Mg4CrSTe4 (I-4)

Mg4CrSTe4 was modelled from Mg4MnSTe4 (I-4; itself a constructed crystal) by replacing Mn by Cr.

Method
r2SCAN: meta-GGA DFT (VASP), gave the structure
HSE06: hybrid DFT (VASP), at the r2SCAN geometry
PBEsol: plane-wave DFT (Quantum ESPRESSO), relaxed for itself
rVV10+SOC: plane-wave DFT (VASP), at the r2SCAN geometry

Computing times, on virtual CPUs of a shared Intel Xeon server
Method | k-points | One run
r2SCAN (VASP) | 6×6×6 | not given
PBEsol (Quantum ESPRESSO) | 6×6×6 | 2.2 min on 16 CPUs
rVV10+SOC (VASP) | 6×6×6 | not given
mBEEF (VASP) | 6×6×6 | not given
HSE06 (VASP) | 6×6×6 | not given
PBEsol+DMFT (w2dynamics) | 6×6×6 | not given
One run is the wall time to compute the 10-atom cell from scratch, at fixed geometry with those k-points, plus any analysis of its bands, orbitals and charges, which differs between methods. HSE06 (VASP) takes its exact exchange from every second k-point along each axis. DMFT's k-points and times are for primitive cells, which can have fewer atoms, and one run covers its bands and all the iterations of its loop.

The formation energy's elemental references include the S8 molecule. The density of states is a broadened average over interpolated bands, and can be 20% or more from the value at the Fermi level itself. The spins were started parallel, and another order may lie lower.

Structure
The crystal is tetragonal (I-4). Its primitive cell in POSCAR format:
Mg4CrSTe4
1.0
-5.0956 5.0956 2.9371
5.0956 -5.0956 2.9371
5.0956 5.0956 -2.9371
Mg S Cr Te
4 1 1 4
Direct
0.6141 0.84 0.394
0.78 0.3859 0.226
0.446 0.22 0.606
0.16 0.554 0.774
0.75 0.25 0.5
0 0 0
0.3362 0.0264 0.8984
0.5622 0.6638 0.6902
0.128 0.4378 0.1016
0.9736 0.872 0.3098

Properties
Band gap (eV): r2SCAN gives 0.32, HSE06 gives 1.48, PBEsol gives 0.10, rVV10+SOC gives 0.00
Formation energy (eV/atom): r2SCAN gives −0.950, PBEsol gives −0.657
Spin moment per atom (μB): r2SCAN gives 0.40, HSE06 gives 0.40, PBEsol gives 0.40, rVV10+SOC gives 0.40
Volume per atom (Å³): r2SCAN gives 30.50, PBEsol gives 29.79
Density of states at E_F (states/eV per atom): rVV10+SOC gives 0.26

In r2SCAN the valence edge is mainly Cr d and Te p; the conduction edge is mainly Cr d. Dynamical mean-field theory (PBEsol+DMFT in w2dynamics; U = 4.5 eV and J = 0.7 eV on Cr d; a static U of 3 eV on S p and 2 eV on Te p) describes the paramagnet at 600 K. Such results depend on U and J, and a gap is typically 0.6 eV off. The paramagnet is an insulator, whose states are 45% Cr d just below the gap and 51% just above. It has a gap of about 0.5 eV and unscreened d moments of up to 4.1 μB.

Stability
At 0 K, the machine-learned potential PET-OMat-S finds no imaginary vibration in a supercell of 80 atoms.